Relaxed structures from a DFT study of (CH3)2NNH2 adsorbed on Ni(111)

They can include metastable forms and reference structures, such as a clean host or a free molecule. Learned potentials proposed many of the starting structures, and made any amorphous part.

A slab (C2H8N2Ni64, net moment 39.4 μB), relaxed in rev-vdW-DF2 with the first 32 atoms held:
76
Lattice="9.8909 0 0 -4.9455 8.5658 0 0 0 22.5" pbc="T T F"
Ni 0 0 6
Ni 2.473 0 6
Ni 4.946 0 6
Ni 7.418 0 6
Ni -1.236 2.141 6
Ni 1.236 2.141 6
Ni 3.709 2.141 6
Ni 6.182 2.141 6
Ni -2.473 4.283 6
Ni 0 4.283 6
Ni 2.473 4.283 6
Ni 4.946 4.283 6
Ni -3.709 6.424 6
Ni -1.236 6.424 6
Ni 1.236 6.424 6
Ni 3.709 6.424 6
Ni 0 1.428 8.019
Ni 2.473 1.428 8.019
Ni 4.946 1.428 8.019
Ni 7.418 1.428 8.019
Ni -1.236 3.569 8.019
Ni 1.236 3.569 8.019
Ni 3.709 3.569 8.019
Ni 6.182 3.569 8.019
Ni -2.473 5.71 8.019
Ni 0 5.71 8.019
Ni 2.473 5.71 8.019
Ni 4.946 5.71 8.019
Ni -3.709 7.852 8.019
Ni -1.236 7.852 8.019
Ni 1.236 7.852 8.019
Ni 3.709 7.852 8.019
Ni 1.241 0.711 10.03
Ni 3.711 0.71 10.03
Ni 6.188 0.707 10.027
Ni 8.664 0.712 10.024
Ni 7.424 2.849 10.016
Ni 2.476 2.851 10.028
Ni 4.949 2.853 10.032
Ni 1.227 4.986 10.048
Ni 3.711 4.997 10.025
Ni 6.184 4.998 10.017
Ni -0.009 7.13 10.042
Ni 2.48 7.137 10.014
Ni 4.956 7.14 10.025
Ni 0.005 2.875 10.066
Ni -1.223 4.996 10.062
Ni -2.452 7.126 10.063
Ni 2.47 0.011 12.031
Ni 4.955 0.015 12.016
Ni 7.427 0.001 12.03
Ni 1.248 2.131 12.032
Ni 3.713 2.139 12.035
Ni 6.18 2.131 12.027
Ni 8.65 2.123 12.008
Ni 2.496 4.274 12.009
Ni 4.941 4.279 12.03
Ni 7.375 4.257 11.978
Ni 1.283 6.446 11.975
Ni 3.718 6.426 12.024
Ni 6.164 6.42 12.021
Ni -4.942 8.564 12.032
Ni -1.241 6.427 12.146
Ni 0.011 4.27 12.188
N -0.954 6.053 14.083
N -0.255 4.742 14.22
H -2.101 3.728 14.41
H 1.622 5.683 14.462
H -0.358 6.788 14.489
H -1.836 6.022 14.613
H -0.666 2.82 14.941
C -1.14 3.81 14.945
H 1.541 3.985 14.983
C 0.996 4.938 14.979
H -1.299 4.155 15.986
H 0.777 5.259 16.016

A slab (C2H8N2Ni64, net moment 39.2 μB), relaxed in rev-vdW-DF2 with the first 32 atoms held:
76
Lattice="9.8909 0 0 -4.9455 8.5658 0 0 0 22.5" pbc="T T F"
Ni 0 0 6
Ni 2.473 0 6
Ni 4.946 0 6
Ni 7.418 0 6
Ni -1.236 2.141 6
Ni 1.236 2.141 6
Ni 3.709 2.141 6
Ni 6.182 2.141 6
Ni -2.473 4.283 6
Ni 0 4.283 6
Ni 2.473 4.283 6
Ni 4.946 4.283 6
Ni -3.709 6.424 6
Ni -1.236 6.424 6
Ni 1.236 6.424 6
Ni 3.709 6.424 6
Ni 0 1.428 8.019
Ni 2.473 1.428 8.019
Ni 4.946 1.428 8.019
Ni 7.418 1.428 8.019
Ni -1.236 3.569 8.019
Ni 1.236 3.569 8.019
Ni 3.709 3.569 8.019
Ni 6.182 3.569 8.019
Ni -2.473 5.71 8.019
Ni 0 5.71 8.019
Ni 2.473 5.71 8.019
Ni 4.946 5.71 8.019
Ni -3.709 7.852 8.019
Ni -1.236 7.852 8.019
Ni 1.236 7.852 8.019
Ni 3.709 7.852 8.019
Ni 6.183 0.712 10.027
Ni 8.662 0.712 10.028
Ni 0.002 2.85 10.024
Ni 4.952 2.85 10.025
Ni 2.477 2.852 10.022
Ni 7.422 2.853 10.031
Ni -1.234 4.998 10.03
Ni 1.24 4.993 10.031
Ni 3.715 4.993 10.031
Ni 6.189 4.998 10.03
Ni 0.003 7.135 10.025
Ni 2.477 7.138 10.029
Ni 4.952 7.135 10.025
Ni 1.257 0.701 10.06
Ni 3.698 0.701 10.059
Ni -2.468 7.151 10.059
Ni -1.233 2.14 12.032
Ni 6.186 2.14 12.032
Ni 1.233 2.159 12.007
Ni 3.719 2.158 12.006
Ni 0.006 4.277 12.028
Ni 2.477 4.282 12.032
Ni 4.948 4.277 12.029
Ni 7.422 4.274 12.027
Ni -1.219 6.407 12.022
Ni 1.247 6.419 12.025
Ni 3.706 6.419 12.024
Ni 6.173 6.408 12.021
Ni 0.024 8.564 12.011
Ni 2.476 8.565 12.031
Ni 4.929 8.564 12.011
Ni -2.469 8.559 12.231
H -1.193 6.428 14.212
H 6.166 6.419 14.213
N 2.48 0.238 14.253
H 1.656 0.83 14.434
H 3.3 0.834 14.434
C -3.668 6.979 15.186
C -1.253 6.986 15.186
H -0.365 7.629 15.264
H 5.331 7.617 15.263
N -2.463 7.776 15.278
H 6.222 6.248 16.005
H -1.249 6.254 16.004

A slab (C2H8N2Ni64, net moment 39.5 μB), relaxed in rev-vdW-DF2 with the first 32 atoms held:
76
Lattice="9.8909 0 0 -4.9455 8.5658 0 0 0 22.5" pbc="T T F"
Ni 0 0 6
Ni 2.473 0 6
Ni 4.946 0 6
Ni 7.418 0 6
Ni -1.236 2.141 6
Ni 1.236 2.141 6
Ni 3.709 2.141 6
Ni 6.182 2.141 6
Ni -2.473 4.283 6
Ni 0 4.283 6
Ni 2.473 4.283 6
Ni 4.946 4.283 6
Ni -3.709 6.424 6
Ni -1.236 6.424 6
Ni 1.236 6.424 6
Ni 3.709 6.424 6
Ni 0 1.428 8.019
Ni 2.473 1.428 8.019
Ni 4.946 1.428 8.019
Ni 7.418 1.428 8.019
Ni -1.236 3.569 8.019
Ni 1.236 3.569 8.019
Ni 3.709 3.569 8.019
Ni 6.182 3.569 8.019
Ni -2.473 5.71 8.019
Ni 0 5.71 8.019
Ni 2.473 5.71 8.019
Ni 4.946 5.71 8.019
Ni -3.709 7.852 8.019
Ni -1.236 7.852 8.019
Ni 1.236 7.852 8.019
Ni 3.709 7.852 8.019
Ni 1.24 0.712 10.024
Ni 6.186 0.712 10.022
Ni 8.658 0.713 10.031
Ni 0.007 2.854 10.028
Ni 7.42 2.854 10.027
Ni -1.232 4.994 10.029
Ni 1.24 4.992 10.027
Ni 3.713 4.995 10.022
Ni 6.187 4.992 10.025
Ni -2.466 7.138 10.027
Ni 0.001 7.136 10.023
Ni 2.475 7.136 10.03
Ni 4.952 7.136 10.03
Ni 3.714 0.732 10.063
Ni 2.492 2.843 10.064
Ni 4.931 2.843 10.063
Ni -1.232 2.141 12.032
Ni 1.224 2.138 12.016
Ni 6.201 2.137 12.008
Ni -2.469 4.283 12.03
Ni 0 4.282 12.029
Ni 2.468 4.297 12.008
Ni 4.956 4.301 12.006
Ni -3.705 6.422 12.03
Ni -1.232 6.42 12.026
Ni 1.238 6.423 12.029
Ni 3.712 6.429 12.025
Ni 0.015 8.548 12.005
Ni -2.479 8.553 12.008
Ni 2.478 8.562 12.029
Ni 4.944 8.563 12.027
Ni 3.708 2.143 12.274
H 5.541 1.141 14.413
N 3.799 2.146 14.354
H 5.71 2.769 14.421
H 3.422 0.071 14.559
H 2.251 3.549 14.648
H 3.892 4.254 14.56
H 1.981 1.124 14.671
N 5.17 2 14.853
C 3.3 3.412 14.947
C 3.037 1.022 14.954
H 3.391 3.363 16.045
H 3.154 1.046 16.051

A slab (C2H8N2Ni64, net moment 39.5 μB), relaxed in rev-vdW-DF2 with the first 32 atoms held:
76
Lattice="9.8909 0 0 -4.9455 8.5658 0 0 0 22.5" pbc="T T F"
Ni 0 0 6
Ni 2.473 0 6
Ni 4.946 0 6
Ni 7.418 0 6
Ni -1.236 2.141 6
Ni 1.236 2.141 6
Ni 3.709 2.141 6
Ni 6.182 2.141 6
Ni -2.473 4.283 6
Ni 0 4.283 6
Ni 2.473 4.283 6
Ni 4.946 4.283 6
Ni -3.709 6.424 6
Ni -1.236 6.424 6
Ni 1.236 6.424 6
Ni 3.709 6.424 6
Ni 0 1.428 8.019
Ni 2.473 1.428 8.019
Ni 4.946 1.428 8.019
Ni 7.418 1.428 8.019
Ni -1.236 3.569 8.019
Ni 1.236 3.569 8.019
Ni 3.709 3.569 8.019
Ni 6.182 3.569 8.019
Ni -2.473 5.71 8.019
Ni 0 5.71 8.019
Ni 2.473 5.71 8.019
Ni 4.946 5.71 8.019
Ni -3.709 7.852 8.019
Ni -1.236 7.852 8.019
Ni 1.236 7.852 8.019
Ni 3.709 7.852 8.019
Ni 1.241 0.712 10.027
Ni 3.713 0.709 10.026
Ni 6.185 0.711 10.024
Ni 8.66 0.709 10.024
Ni 0.007 2.854 10.027
Ni 2.474 2.855 10.028
Ni 4.949 2.852 10.032
Ni 7.423 2.852 10.031
Ni -1.233 4.994 10.022
Ni 3.713 4.994 10.024
Ni 6.185 4.995 10.031
Ni -2.466 7.138 10.024
Ni 4.947 7.137 10.026
Ni 1.242 5.013 10.064
Ni 0.022 7.124 10.065
Ni 2.461 7.126 10.062
Ni 0.005 0 12.023
Ni 4.942 0.014 12.009
Ni 7.428 0.016 12.006
Ni -1.232 2.138 12.03
Ni 1.24 2.137 12.026
Ni 3.711 2.14 12.031
Ni 6.185 2.142 12.031
Ni -0.008 4.271 12.007
Ni 2.487 4.269 12.016
Ni 4.953 4.277 12.03
Ni 7.417 4.278 12.028
Ni -3.705 6.423 12.03
Ni -1.256 6.417 12.006
Ni 3.731 6.417 12.008
Ni -2.471 8.563 12.027
Ni 1.245 6.421 12.273
N 1.214 6.496 14.354
H -0.57 7.425 14.414
H 0.712 8.443 14.429
H -0.325 5.053 14.554
H 3.233 5.953 14.637
H 2.936 7.714 14.56
H 1.341 4.416 14.676
C 2.55 6.758 14.943
N 0.353 7.571 14.855
C 0.681 5.248 14.954
H 2.464 6.802 16.042
H 0.632 5.362 16.05
